Relaxed structures from a DFT study of these cases:
- trichloro(cyclopentadienyl)hafnium adsorbed on a full inhibitor layer of (dimethylamino)trimethylsilane (bound by SiMe3(NMe2) + H* → SiC3H9* + C2H7N; 2.8 per nm²) on amorphous SiO2 with 4.1 OH per nm²
- the reaction O-[C3H9Si]* + HfCpCl3 → O-Hf(C5H5)Cl2* + [C3H9Si]Cl (HfCpCl3 = trichloro(cyclopentadienyl)hafnium) at a full inhibitor layer of (dimethylamino)trimethylsilane (bound by SiMe3(NMe2) + H* → SiC3H9* + C2H7N; 2.8 per nm²) on amorphous SiO2 with 4.1 OH per nm²
- the reaction O-H* + HfCpCl3 → O-Hf(C5H5)Cl2* + HCl (HfCpCl3 = trichloro(cyclopentadienyl)hafnium) at a full inhibitor layer of (dimethylamino)trimethylsilane (bound by SiMe3(NMe2) + H* → SiC3H9* + C2H7N; 2.8 per nm²) on amorphous SiO2 with 4.1 OH per nm²
- the reaction O-H* + HfCpCl3 → O-HfCl3* + CpH (HfCpCl3 = trichloro(cyclopentadienyl)hafnium) at a full inhibitor layer of (dimethylamino)trimethylsilane (bound by SiMe3(NMe2) + H* → SiC3H9* + C2H7N; 2.8 per nm²) on amorphous SiO2 with 4.1 OH per nm²
- trichloro(cyclopentadienyl)hafnium adsorbed on a full inhibitor layer of (dimethylamino)trimethylsilane (bound by SiMe3(NMe2) + H* → SiC3H9* + C2H7N; 2.8 per nm²), less one molecule per cell, on amorphous SiO2 with 4.1 OH per nm²
- the reaction O-H* + HfCpCl3 → O-Hf(C5H5)Cl2* + HCl (HfCpCl3 = trichloro(cyclopentadienyl)hafnium) at a full inhibitor layer of (dimethylamino)trimethylsilane (bound by SiMe3(NMe2) + H* → SiC3H9* + C2H7N; 2.8 per nm²), less one molecule per cell, on amorphous SiO2 with 4.1 OH per nm²
- the reaction O-H* + HfCpCl3 → O-HfCl3* + CpH (HfCpCl3 = trichloro(cyclopentadienyl)hafnium) at a full inhibitor layer of (dimethylamino)trimethylsilane (bound by SiMe3(NMe2) + H* → SiC3H9* + C2H7N; 2.8 per nm²), less one molecule per cell, on amorphous SiO2 with 4.1 OH per nm²
- the reaction O-[C3H9Si]* + HfCpCl3 → O-Hf(C5H5)Cl2* + [C3H9Si]Cl (HfCpCl3 = trichloro(cyclopentadienyl)hafnium) at a full inhibitor layer of (dimethylamino)trimethylsilane (bound by SiMe3(NMe2) + H* → SiC3H9* + C2H7N; 2.8 per nm²), less one molecule per cell, on amorphous SiO2 with 4.1 OH per nm²

They can include metastable forms and reference structures, such as a clean host or a free molecule. Learned potentials proposed many of the starting structures, and made any amorphous part.

A slab (C9H36O60Si32), relaxed in r2SCAN+rVV10 with the first 34 atoms held:
137
Lattice="12.0481 0 0 -0.1842 12.0409 0 0 0 27.5" pbc="T T F"
H 6.495 8.504 6
H 1.397 2.37 6.221
H 5.891 4.253 6.189
H 11.44 11.547 6.235
O 0.269 11.591 6.618
O 0.771 2.226 6.933
O 8.161 3.645 7.092
H 10.633 4.226 7.212
Si 6.606 3.958 7.436
Si 6.571 8.685 7.449
Si 0.771 0.764 7.654
O 7.192 10.182 7.743
H 2.94 4.14 7.884
Si 9.444 3.98 8.027
O 5.941 2.668 8.148
O 7.549 7.546 8.092
O 5.076 8.57 8.086
O 2.237 0.405 8.21
O 6.488 5.182 8.481
O 9.145 0.083 8.704
O 11.695 0.874 8.784
O 9.067 5.368 8.81
O 3.884 10.753 8.875
O 9.703 2.679 8.951
Si 7.654 6.183 8.968
Si 7.948 10.878 9
Si 3.326 0.06 9.347
Si 10.2 1.178 9.301
Si 4.285 9.267 9.312
O 8.806 9.659 9.647
O 2.968 8.441 9.835
O 6.863 11.426 10.101
O 5.329 9.28 10.562
O 2.308 11.819 10.685
Si 3.013 4.302 9.327
O 3.04 5.898 9.452
O 4.472 1.16 9.661
Si 5.356 2.516 9.656
O 4.373 3.74 9.99
O 1.795 3.616 10.149
O 7.289 6.453 10.516
Si 2.86 7.019 10.569
O 6.542 2.639 10.759
O 10.337 1.099 10.907
Si 9.213 9.479 11.211
O 1.414 6.775 11.26
O 10.693 10.013 11.5
O 11.738 3.275 11.556
O 4.139 7.038 11.584
O 9.042 3.186 11.744
Si 1.306 3.326 11.669
O 9.007 7.962 11.704
Si 7.114 11.476 11.719
Si 10.451 2.374 11.916
Si 7.671 7.078 11.943
Si 4.971 8.406 11.919
Si 7.601 2.464 11.965
Si 1.994 0.294 12.13
O 7.898 0.88 12.072
O 8.204 10.369 12.091
O 1.97 1.929 12.201
O 0.31 11.832 12.373
O 6.41 7.962 12.531
O 1.717 4.583 12.642
Si 1.185 6.13 12.737
Si 11.38 10.639 12.826
O 5.916 11.215 12.782
O 3.991 9.258 12.878
O 7.987 5.951 13.045
O 11.727 6.135 13.333
O 2.741 11.624 13.256
O 10.689 1.877 13.423
O 7.073 2.877 13.441
O 0.184 9.395 13.415
O 1.946 7.223 13.686
O 10.299 11.315 13.846
Si 3.353 10.288 13.956
Si 1.134 8.482 14.363
Si 5.928 11.325 14.427
Si 10.21 0.76 14.492
Si 8.353 6.157 14.62
H 4.24 3.511 14.673
O 9.713 7.035 14.718
O 6.085 0.853 14.803
O 8.665 1.149 14.829
Si 7.261 1.951 14.777
H 5.208 4.987 14.767
H 6.625 7.537 14.816
H 1.897 1.804 14.943
Si 11.244 6.54 14.86
O 2.269 9.506 14.882
O 4.519 10.741 14.957
O 7.122 10.535 15.147
H 0.808 3.186 15.165
C 4.613 4.282 15.352
O 8.728 4.787 15.385
O 7.115 6.906 15.355
O 0.133 7.762 15.415
C 1.373 2.409 15.686
H 8.049 4.16 15.713
H 3.745 4.823 15.739
O 11.028 0.859 15.854
H 10.573 4.777 15.925
O 11.392 5.294 15.876
O 7.029 2.915 16.06
H 2.131 2.912 16.29
H 9.287 8.626 16.32
H 9.971 10.249 16.387
H 1.342 11.293 16.564
Si 5.612 3.554 16.74
Si 0.264 1.376 16.762
C 9.23 9.583 16.835
Si 7.533 10.317 16.765
H 4.403 1.39 16.935
H 6.186 8.25 17.11
H 8.551 0.557 17.352
C 0.963 11.905 17.387
H 6.795 0.461 17.535
H 6.732 5.642 17.468
H 5.249 9.705 17.483
C 4.676 2.202 17.612
C 6.236 9.242 17.559
C 7.544 11.953 17.664
H 11.123 3.276 17.823
H 9.517 9.425 17.879
H 2.002 0.14 18.011
H 3.753 2.617 18.027
C 6.195 4.827 17.956
H 0.299 11.278 17.988
C 11.615 2.367 18.175
H 5.247 1.786 18.444
H 5.342 5.265 18.482
H 6.463 9.115 18.621
H 10.886 1.78 18.738
H 6.851 4.377 18.705
H 7.66 11.757 18.734
H 0.357 2.672 18.867

A slab (C14Cl3H41HfO60Si32), relaxed in r2SCAN+rVV10 with the first 34 atoms held:
151
Lattice="12.0481 0 0 -0.1842 12.0409 0 0 0 30" pbc="T T F"
H 6.495 8.504 6
H 1.397 2.37 6.221
H 5.891 4.253 6.189
H 11.44 11.547 6.235
O 0.269 11.591 6.618
O 0.771 2.226 6.933
O 8.161 3.645 7.092
H 10.633 4.226 7.212
Si 6.606 3.958 7.436
Si 6.571 8.685 7.449
Si 0.771 0.764 7.654
O 7.192 10.182 7.744
H 2.94 4.14 7.884
Si 9.444 3.98 8.027
O 5.941 2.668 8.148
O 7.549 7.546 8.092
O 5.076 8.57 8.086
O 2.237 0.405 8.21
O 6.488 5.182 8.481
O 9.145 0.083 8.704
O 11.695 0.874 8.784
O 9.067 5.368 8.81
O 3.884 10.753 8.875
O 9.703 2.679 8.951
Si 7.654 6.183 8.968
Si 7.948 10.878 9.001
Si 3.326 0.06 9.346
Si 10.2 1.178 9.301
Si 4.285 9.267 9.312
O 8.806 9.659 9.647
O 2.968 8.441 9.835
O 6.863 11.426 10.101
O 5.329 9.28 10.562
O 2.308 11.819 10.685
Si 3.005 4.311 9.332
O 2.998 5.904 9.484
O 4.468 1.167 9.663
Si 5.353 2.522 9.655
O 4.374 3.752 9.984
O 1.796 3.616 10.159
O 7.319 6.441 10.529
Si 2.833 7.031 10.601
O 6.549 2.65 10.75
O 10.344 1.099 10.906
Si 9.224 9.49 11.206
O 1.4 6.784 11.333
O 10.71 10.033 11.447
O 11.757 3.268 11.583
O 4.128 7.047 11.598
O 9.067 3.191 11.729
Si 1.324 3.336 11.686
O 9.027 7.975 11.712
Si 7.126 11.485 11.713
Si 10.468 2.365 11.925
Si 7.622 2.477 11.945
Si 4.98 8.406 11.918
Si 7.695 7.084 11.952
Si 2.01 0.321 12.125
O 7.908 0.892 12.059
O 8.216 10.378 12.087
O 2.016 1.953 12.215
O 0.306 11.906 12.344
O 6.422 7.961 12.522
O 1.731 4.585 12.668
Si 1.193 6.123 12.82
Si 11.414 10.669 12.758
O 5.924 11.23 12.768
O 4.019 9.276 12.875
O 8.028 5.99 13.092
O 2.756 11.645 13.242
O 0.311 9.455 13.265
O 10.687 1.86 13.435
O 7.11 2.909 13.42
O 11.774 6.069 13.528
O 1.954 7.24 13.736
O 10.303 11.288 13.783
Si 3.383 10.317 13.941
Si 1.171 8.562 14.312
Si 5.935 11.364 14.408
Si 10.2 0.716 14.474
H 4.337 3.285 14.451
H 5.106 4.873 14.553
Si 8.357 6.252 14.666
O 6.081 0.894 14.761
O 8.661 1.147 14.813
Si 7.271 1.974 14.752
O 9.74 7.068 14.809
H 6.679 7.709 14.793
O 2.315 9.536 14.868
O 4.535 10.78 14.949
Si 11.29 6.654 14.997
C 4.555 4.12 15.123
O 7.125 10.581 15.14
H 1.324 2.427 15.234
O 7.131 7.061 15.346
H 3.604 4.561 15.43
O 0.078 8.015 15.358
O 8.62 4.882 15.506
H 7.901 4.212 15.658
O 10.994 0.712 15.846
H 1.854 11.84 15.807
O 7.007 2.959 16.016
H 0.146 3.4 16.101
C 0.912 2.633 16.23
O 11.508 5.668 16.234
H 9.888 10.263 16.313
H 9.21 8.651 16.539
Si 5.512 3.553 16.612
H 1.719 3.039 16.839
H 9.347 4.603 16.835
Si 7.475 10.407 16.776
C 1.324 11.778 16.757
Si 0.197 1.044 16.88
H 4.365 1.36 16.889
C 9.169 9.68 16.892
H 0.931 10.765 16.863
H 6.084 8.362 17.115
H 6.429 5.767 17.27
Cl 2.375 6.151 17.31
H 8.507 0.645 17.356
H 6.745 0.569 17.505
C 4.614 2.21 17.528
H 5.183 9.839 17.484
H 2.064 11.928 17.549
H 11.561 8.702 17.599
C 6.159 9.353 17.563
C 7.67 0.011 17.651
C 5.977 4.915 17.779
H 3.679 2.628 17.916
H 9.484 9.706 17.937
Cl 9.797 4.157 18.048
Hf 0.163 5.727 18.098
H 5.079 5.274 18.288
H 5.184 1.851 18.387
H 6.674 4.548 18.537
H 9.515 7.218 18.518
C 11.575 8.073 18.473
C 11.505 0.929 18.58
H 6.378 9.222 18.627
H 7.579 11.861 18.725
H 10.881 11.97 18.668
H 10.721 1.66 18.768
C 10.501 7.289 18.955
H 1.622 8.274 19.191
C 0.642 7.844 19.316
H 0.213 1.033 19.358
Cl 0.823 3.866 19.436
C 10.956 6.576 20.09
C 0.255 6.93 20.319
H 10.384 5.859 20.659
H 0.893 6.523 21.087

A slab (C14Cl2H40HfO60Si32), relaxed in r2SCAN+rVV10 with the first 34 atoms held:
149
Lattice="12.0481 0 0 -0.1842 12.0409 0 0 0 30" pbc="T T F"
H 6.495 8.504 6
H 1.397 2.37 6.221
H 5.891 4.253 6.189
H 11.44 11.547 6.235
O 0.269 11.591 6.618
O 0.771 2.226 6.933
O 8.161 3.645 7.092
H 10.633 4.226 7.212
Si 6.606 3.958 7.436
Si 6.571 8.685 7.449
Si 0.771 0.764 7.654
O 7.192 10.182 7.744
H 2.94 4.14 7.884
Si 9.444 3.98 8.027
O 5.941 2.668 8.148
O 7.549 7.546 8.092
O 5.076 8.57 8.086
O 2.237 0.405 8.21
O 6.488 5.182 8.481
O 9.145 0.083 8.704
O 11.695 0.874 8.784
O 9.067 5.368 8.81
O 3.884 10.753 8.875
O 9.703 2.679 8.951
Si 7.654 6.183 8.968
Si 7.948 10.878 9.001
Si 3.326 0.06 9.346
Si 10.2 1.178 9.301
Si 4.285 9.267 9.312
O 8.806 9.659 9.647
O 2.968 8.441 9.835
O 6.863 11.426 10.101
O 5.329 9.28 10.562
O 2.308 11.819 10.685
Si 3.002 4.307 9.331
O 3.002 5.901 9.481
O 4.469 1.164 9.662
Si 5.353 2.52 9.657
O 4.368 3.746 9.987
O 1.785 3.617 10.151
O 7.33 6.453 10.528
Si 2.845 7.03 10.594
O 6.541 2.644 10.759
O 10.347 1.106 10.906
Si 9.229 9.493 11.202
O 1.41 6.798 11.326
O 10.712 10.048 11.43
O 11.75 3.282 11.598
O 4.136 7.043 11.594
O 9.049 3.188 11.735
Si 1.32 3.338 11.68
O 9.042 7.981 11.718
Si 7.122 11.476 11.713
Si 10.456 2.374 11.923
Si 4.986 8.404 11.924
Si 7.607 2.468 11.961
Si 7.713 7.082 11.96
Si 2.014 0.319 12.126
O 7.9 0.882 12.071
O 8.217 10.375 12.085
O 2.004 1.95 12.202
O 0.322 11.877 12.375
O 6.425 7.941 12.531
O 1.754 4.591 12.651
Si 1.212 6.128 12.802
Si 11.399 10.656 12.762
O 5.916 11.198 12.757
O 4.002 9.258 12.883
O 8.089 5.977 13.066
O 2.783 11.66 13.235
O 0.238 9.407 13.289
O 10.67 1.852 13.425
O 7.091 2.882 13.439
O 11.785 6.052 13.49
O 1.944 7.248 13.744
O 10.278 11.275 13.772
Si 3.371 10.319 13.938
Si 1.144 8.56 14.329
Si 5.934 11.323 14.399
Si 10.195 0.702 14.459
H 4.24 3.409 14.536
H 5.203 4.888 14.663
Si 8.434 6.028 14.66
O 6.09 0.85 14.752
O 8.666 1.123 14.839
Si 7.268 1.944 14.768
H 0.56 3.16 14.946
O 9.786 6.898 14.917
H 6.622 7.304 14.884
O 2.254 9.592 14.861
Si 11.353 6.559 14.995
O 4.532 10.749 14.952
H 1.682 1.8 15.095
O 7.126 10.529 15.115
C 4.585 4.184 15.226
O 8.801 4.608 15.308
O 7.18 6.73 15.419
O 0.08 7.962 15.393
H 3.707 4.73 15.581
C 1.106 2.539 15.66
H 8.105 4.062 15.726
O 11.06 0.686 15.798
O 6.997 2.872 16.069
H 1.818 3.174 16.185
O 11.845 5.566 16.176
H 9.402 8.824 16.241
H 9.929 10.493 16.491
H 4.423 1.228 16.737
Si 5.515 3.457 16.664
Si 7.485 10.312 16.739
Si 11.969 1.655 16.791
C 9.233 9.723 16.833
H 10.347 3.513 17.038
Cl 2.789 7.143 17.125
H 6.333 8.121 17.08
H 8.255 0.62 17.342
H 5.24 9.487 17.338
C 4.548 2.064 17.427
H 1.257 11.848 17.399
H 6.522 5.553 17.509
C 6.261 9.129 17.488
H 6.532 0.314 17.59
H 3.553 2.434 17.687
C 10.747 2.736 17.694
C 7.344 11.919 17.672
Hf 0.788 6.102 17.79
C 5.969 4.719 17.944
H 9.899 7.11 17.866
H 11.795 9.013 17.875
H 9.468 9.506 17.878
C 0.798 0.497 17.954
H 9.912 2.117 18.034
H 5.008 1.697 18.347
H 5.063 5.124 18.404
C 10.743 7.164 18.537
C 11.74 8.17 18.547
H -0.109 11.946 18.522
H 11.188 3.207 18.572
H 6.432 9.063 18.567
H 1.424 1.039 18.666
H 6.577 4.267 18.732
H 7.525 11.719 18.732
Cl 1.74 4.178 18.78
C 11.076 6.214 19.53
C 0.626 7.851 19.566
H 10.529 5.309 19.749
H 1.516 8.413 19.8
C 0.214 6.647 20.173
H 0.735 6.119 20.956

A slab (C14Cl3H41HfO60Si32), relaxed in r2SCAN+rVV10 with the first 34 atoms held:
151
Lattice="12.0481 0 0 -0.1842 12.0409 0 0 0 30" pbc="T T F"
H 6.495 8.504 6
H 1.397 2.37 6.221
H 5.891 4.253 6.189
H 11.44 11.547 6.236
O 0.269 11.591 6.618
O 0.771 2.226 6.933
O 8.161 3.645 7.092
H 10.633 4.226 7.212
Si 6.606 3.958 7.436
Si 6.571 8.685 7.449
Si 0.771 0.764 7.654
O 7.192 10.182 7.744
H 2.94 4.14 7.884
Si 9.444 3.98 8.027
O 5.941 2.668 8.148
O 7.549 7.546 8.092
O 5.076 8.57 8.086
O 2.237 0.405 8.21
O 6.488 5.182 8.481
O 9.145 0.083 8.704
O 11.695 0.874 8.784
O 9.067 5.368 8.81
O 3.884 10.753 8.875
O 9.703 2.679 8.951
Si 7.654 6.183 8.968
Si 7.948 10.878 9.001
Si 3.326 0.06 9.346
Si 10.2 1.178 9.301
Si 4.285 9.267 9.312
O 8.806 9.659 9.647
O 2.968 8.441 9.835
O 6.863 11.426 10.101
O 5.329 9.28 10.562
O 2.308 11.819 10.685
Si 3.009 4.304 9.332
O 3.006 5.898 9.477
O 4.469 1.165 9.663
Si 5.358 2.519 9.66
O 4.377 3.748 9.987
O 1.799 3.608 10.158
O 7.293 6.466 10.512
Si 2.846 7.027 10.59
O 6.542 2.639 10.768
O 10.343 1.1 10.907
Si 9.221 9.483 11.205
O 1.41 6.786 11.316
O 10.706 10.024 11.455
O 11.749 3.273 11.576
O 4.135 7.042 11.592
O 9.052 3.181 11.748
Si 1.317 3.327 11.681
O 9.023 7.967 11.707
Si 7.122 11.474 11.717
Si 10.46 2.367 11.925
Si 7.684 7.083 11.94
Si 4.979 8.406 11.921
Si 7.609 2.461 11.972
Si 2.008 0.308 12.129
O 7.906 0.877 12.071
O 8.214 10.369 12.088
O 1.996 1.941 12.219
O 0.314 11.868 12.355
O 6.417 7.958 12.53
O 1.735 4.58 12.659
Si 1.197 6.118 12.79
Si 11.401 10.651 12.774
O 5.924 11.205 12.776
O 3.997 9.261 12.876
O 8.013 5.942 13.02
O 0.256 9.415 13.307
O 2.757 11.638 13.251
O 10.7 1.855 13.428
O 11.753 6.062 13.444
O 7.095 2.865 13.454
O 1.93 7.225 13.742
O 10.304 11.284 13.801
Si 3.371 10.303 13.948
Si 1.146 8.539 14.337
Si 5.946 11.316 14.421
Si 10.227 0.72 14.478
H 4.373 3.196 14.518
H 5.093 4.806 14.645
Si 8.362 6.073 14.605
O 6.113 0.84 14.796
O 8.691 1.126 14.842
Si 7.29 1.938 14.789
O 9.703 6.988 14.756
H 6.609 7.426 14.834
Si 11.251 6.6 14.909
O 2.282 9.537 14.875
O 4.534 10.745 14.955
O 7.133 10.514 15.137
C 4.568 4.026 15.203
H 1.648 2.329 15.328
O 8.758 4.688 15.299
O 7.116 6.795 15.355
O 0.055 7.935 15.377
H 3.603 4.431 15.515
H 8.083 4.119 15.718
O 11.069 0.744 15.824
H 0.363 3.392 15.901
O 7.035 2.876 16.088
O 11.553 5.603 16.146
C 1.074 2.624 16.212
H 9.378 8.765 16.155
H 1.785 11.61 16.212
H 9.987 10.388 16.462
Si 5.549 3.461 16.679
C 9.266 9.638 16.796
Si 7.538 10.295 16.754
Si 0.194 1.143 16.915
H 4.402 1.263 16.946
H 1.775 3.071 16.921
Cl 2.574 6.503 17.077
H 6.332 8.14 17.121
C 1.184 11.761 17.109
H 0.662 10.825 17.325
H 8.433 0.571 17.357
H 6.515 5.638 17.374
H 5.281 9.533 17.413
H 9.442 6.849 17.496
C 6.297 9.148 17.534
H 6.692 0.361 17.589
C 4.652 2.109 17.59
H 9.954 4.272 17.585
C 7.478 11.912 17.68
Hf 0.383 6.16 17.798
H 9.54 9.358 17.817
C 5.981 4.822 17.86
H 1.876 11.95 17.935
H 3.717 2.518 17.985
H 5.067 5.235 18.294
H 5.226 1.743 18.443
H 10.593 2.214 18.431
C 9.704 4.897 18.43
C 9.433 6.225 18.382
C 11.345 1.429 18.52
H 6.491 9.071 18.608
H 6.597 4.447 18.682
H 7.638 11.705 18.743
H 10.829 0.507 18.802
Cl -0.049 8.204 18.832
H -0.024 1.699 19.33
Cl 0.821 4.526 19.409
C 8.997 6.68 19.697
H 8.631 3.632 19.78
C 9.416 4.401 19.809
H 8.742 7.703 19.937
H 10.277 3.916 20.282
C 8.976 5.629 20.538
H 8.706 5.646 21.584

A slab (C9Cl3H35HfO60Si32), relaxed in r2SCAN+rVV10 with the first 34 atoms held:
140
Lattice="12.0481 0 0 -0.1842 12.0409 0 0 0 30" pbc="T T F"
H 6.495 8.504 6
H 1.397 2.37 6.221
H 5.891 4.253 6.189
H 11.44 11.547 6.235
O 0.269 11.591 6.618
O 0.771 2.226 6.933
O 8.161 3.645 7.092
H 10.633 4.226 7.212
Si 6.606 3.958 7.436
Si 6.571 8.685 7.449
Si 0.771 0.764 7.654
O 7.192 10.182 7.744
H 2.94 4.14 7.884
Si 9.444 3.98 8.027
O 5.941 2.668 8.148
O 7.549 7.546 8.092
O 5.076 8.57 8.086
O 2.237 0.405 8.21
O 6.488 5.182 8.481
O 9.145 0.083 8.704
O 11.695 0.874 8.784
O 9.067 5.368 8.81
O 3.884 10.753 8.875
O 9.703 2.679 8.951
Si 7.654 6.183 8.968
Si 7.948 10.878 9.001
Si 3.326 0.06 9.346
Si 10.2 1.178 9.301
Si 4.285 9.267 9.312
O 8.806 9.659 9.647
O 2.968 8.441 9.835
O 6.863 11.426 10.101
O 5.329 9.28 10.562
O 2.308 11.819 10.685
Si 3.008 4.3 9.329
O 3.022 5.896 9.463
O 4.47 1.162 9.661
Si 5.357 2.516 9.657
O 4.371 3.741 9.99
O 1.791 3.613 10.152
O 7.312 6.453 10.523
Si 2.856 7.023 10.576
O 6.545 2.64 10.757
O 10.354 1.106 10.908
Si 9.225 9.484 11.203
O 1.411 6.781 11.285
O 10.71 10.028 11.462
O 11.735 3.296 11.577
O 4.138 7.038 11.587
Si 1.304 3.329 11.674
O 9.032 7.969 11.707
Si 7.122 11.473 11.718
O 9.044 3.182 11.759
Si 10.455 2.374 11.929
Si 4.983 8.402 11.919
Si 7.599 2.462 11.97
Si 7.697 7.081 11.952
Si 2.02 0.299 12.137
O 7.903 0.879 12.065
O 8.215 10.368 12.084
O 1.955 1.93 12.205
O 0.366 11.777 12.433
O 6.421 7.953 12.527
O 1.742 4.583 12.646
Si 1.209 6.123 12.76
Si 11.367 10.622 12.817
O 5.931 11.199 12.783
O 3.994 9.256 12.868
O 8.047 5.973 13.061
O 2.838 11.684 13.23
O 10.71 1.855 13.426
O 7.056 2.872 13.438
O 11.77 6.074 13.426
O 0.088 9.323 13.424
O 1.94 7.249 13.697
O 10.259 11.299 13.794
Si 3.392 10.325 13.928
Si 1.15 8.53 14.345
Si 5.956 11.313 14.429
Si 10.197 0.734 14.478
H 4.274 3.272 14.598
H 5.074 4.849 14.704
Si 8.39 6.105 14.652
O 6.093 0.839 14.796
O 8.663 1.159 14.813
Si 7.254 1.954 14.781
O 9.773 6.964 14.816
O 2.234 9.609 14.813
Si 11.298 6.514 14.926
H 6.676 7.515 14.853
O 4.551 10.714 14.958
H 1.756 1.835 15.135
O 7.154 10.525 15.141
C 4.534 4.09 15.276
O 8.753 4.717 15.355
O 7.167 6.879 15.383
H 0.676 3.203 15.454
O 0.198 7.808 15.482
H 3.601 4.54 15.623
H 8.078 4.13 15.749
O 11.018 0.731 15.833
C 1.244 2.396 15.923
O 7.004 2.897 16.072
O 11.729 5.506 16.114
H 9.954 10.12 16.296
H 9.226 8.521 16.493
H 2.01 2.847 16.555
Si 5.545 3.486 16.718
H 1.377 11.316 16.72
Cl 3.018 7.172 16.82
Si 7.535 10.307 16.77
Si 0.116 1.279 16.894
C 9.217 9.545 16.862
H 4.413 1.283 16.979
H 6.115 8.279 17.078
H 8.567 0.547 17.331
H 6.506 5.671 17.38
Hf 0.867 6.441 17.386
H 6.813 0.458 17.525
H 5.243 9.753 17.513
C 0.849 11.832 17.527
C 4.669 2.123 17.629
C 6.215 9.256 17.551
C 7.561 11.948 17.652
H 10.736 3.033 17.89
C 6.029 4.834 17.891
H 9.543 9.528 17.905
H 3.74 2.522 18.046
H 0.169 11.113 17.991
H 1.777 0.076 18.276
C 11.23 2.129 18.255
H 5.141 5.22 18.399
H 5.262 1.75 18.467
H 10.46 1.456 18.641
H 6.458 9.085 18.603
H 6.713 4.455 18.654
H 7.681 11.759 18.723
Cl 1.489 4.712 18.812
Cl 11.807 7.903 18.797
H 11.875 2.411 19.087

A slab (C14Cl3H41HfO60Si32), relaxed in r2SCAN+rVV10 with the first 34 atoms held:
151
Lattice="12.0481 0 0 -0.1842 12.0409 0 0 0 30" pbc="T T F"
H 6.495 8.504 6
H 1.397 2.37 6.221
H 5.891 4.253 6.189
H 11.44 11.547 6.235
O 0.269 11.591 6.618
O 0.771 2.226 6.933
O 8.161 3.645 7.092
H 10.633 4.226 7.212
Si 6.606 3.958 7.436
Si 6.571 8.685 7.449
Si 0.771 0.764 7.654
O 7.192 10.182 7.744
H 2.94 4.14 7.884
Si 9.444 3.98 8.027
O 5.941 2.668 8.148
O 7.549 7.546 8.092
O 5.076 8.57 8.086
O 2.237 0.405 8.21
O 6.488 5.182 8.481
O 9.145 0.083 8.704
O 11.695 0.874 8.784
O 9.067 5.368 8.81
O 3.884 10.753 8.875
O 9.703 2.679 8.951
Si 7.654 6.183 8.968
Si 7.948 10.878 9.001
Si 3.326 0.06 9.346
Si 10.2 1.178 9.301
Si 4.285 9.267 9.312
O 8.806 9.659 9.647
O 2.968 8.441 9.835
O 6.863 11.426 10.101
O 5.329 9.28 10.562
O 2.308 11.819 10.685
Si 3.017 4.283 9.326
O 3.085 5.881 9.435
O 4.484 1.15 9.662
Si 5.371 2.505 9.667
O 4.368 3.716 10.002
O 1.78 3.601 10.131
O 7.315 6.421 10.533
Si 2.885 7.007 10.54
O 6.55 2.641 10.783
O 10.339 1.088 10.907
O 1.423 6.756 11.19
Si 9.198 9.485 11.21
O 10.683 10.013 11.463
O 11.749 3.222 11.626
O 4.141 7.037 11.58
Si 1.316 3.297 11.659
O 9.025 7.961 11.698
Si 7.102 11.49 11.726
O 9.065 3.17 11.794
Si 7.688 7.084 11.945
Si 4.979 8.402 11.919
Si 10.454 2.318 11.971
Si 7.611 2.459 12.001
Si 1.97 0.282 12.117
O 7.927 0.879 12.056
O 8.159 10.343 12.094
O 1.995 1.915 12.201
O 0.271 11.853 12.343
O 6.421 7.958 12.51
O 1.759 4.568 12.597
Si 1.203 6.103 12.653
Si 11.373 10.628 12.788
O 5.894 11.31 12.801
O 4.037 9.252 12.91
O 8.034 6.026 13.124
O 11.728 6.102 13.209
O 2.682 11.565 13.224
O 0.219 9.398 13.349
O 10.663 1.78 13.475
O 7.093 2.876 13.479
O 1.936 7.191 13.63
O 10.264 11.228 13.81
Si 3.327 10.273 13.951
Si 1.12 8.452 14.304
Si 5.853 11.433 14.448
Si 10.138 0.643 14.521
Si 8.427 6.478 14.634
H 7.559 8.642 14.555
H 1.285 1.116 14.685
O 8.591 1.022 14.814
Si 11.508 6.275 14.83
O 6.057 0.94 14.894
Si 7.288 2.008 14.88
H 4.672 3.714 14.858
H 2.914 3.861 14.88
O 8.244 8.049 14.888
O 2.272 9.438 14.865
O 4.428 10.853 14.954
O 9.933 6.184 15.072
H 7.04 4.798 15.204
H 3.9 5.291 15.152
O 6.965 10.513 15.172
C 3.835 4.217 15.347
O 0.079 7.716 15.312
O 0.261 5.137 15.646
O 7.523 5.521 15.648
C 1.544 1.266 15.734
O 10.9 0.597 15.919
H 2.559 0.898 15.881
H 1.538 2.348 15.896
H 11.756 4.373 15.892
O 7.167 3.037 16.089
H 0.013 10.08 16.324
Cl 10.05 3.338 16.434
H 5.065 8.652 16.502
H 6.497 7.649 16.747
H 9.387 9.568 16.663
Si 0.237 0.466 16.801
Si 6.975 10.143 16.826
H 4.63 1.581 16.926
C 6.003 8.566 17.059
Si 3.812 3.885 17.17
C 0.338 10.703 17.157
H 8.88 7.349 17.29
C 8.752 10.119 17.358
H 1.387 10.478 17.361
H 9.116 11.149 17.404
Hf 8.085 4.224 17.526
H 6.614 0.407 17.617
H 4.987 11.418 17.557
C 4.136 2.148 17.714
H 10.931 5.678 17.744
H 1.459 4.178 17.777
H 2.288 5.728 17.815
C 6.055 11.439 17.781
H 3.204 1.647 17.978
Cl 5.466 5.016 17.96
C 8.922 6.579 18.044
H 11.796 10.398 18.025
C 2.39 4.67 18.064
H 5.728 8.465 18.112
H 12.009 2.434 18.311
C 10.007 5.715 18.297
C 0.024 1.352 18.425
H 8.862 9.682 18.354
H 4.791 2.138 18.587
H 6.173 11.231 18.85
H 11.151 1.019 18.913
Cl 7.719 2.374 19.007
C 7.922 6.308 19.01
H 0.856 1.121 19.096
H 2.513 4.569 19.144
H 6.984 6.827 19.104
C 9.668 4.891 19.393
H 10.27 4.092 19.797
C 8.381 5.267 19.84
H 7.832 4.809 20.646
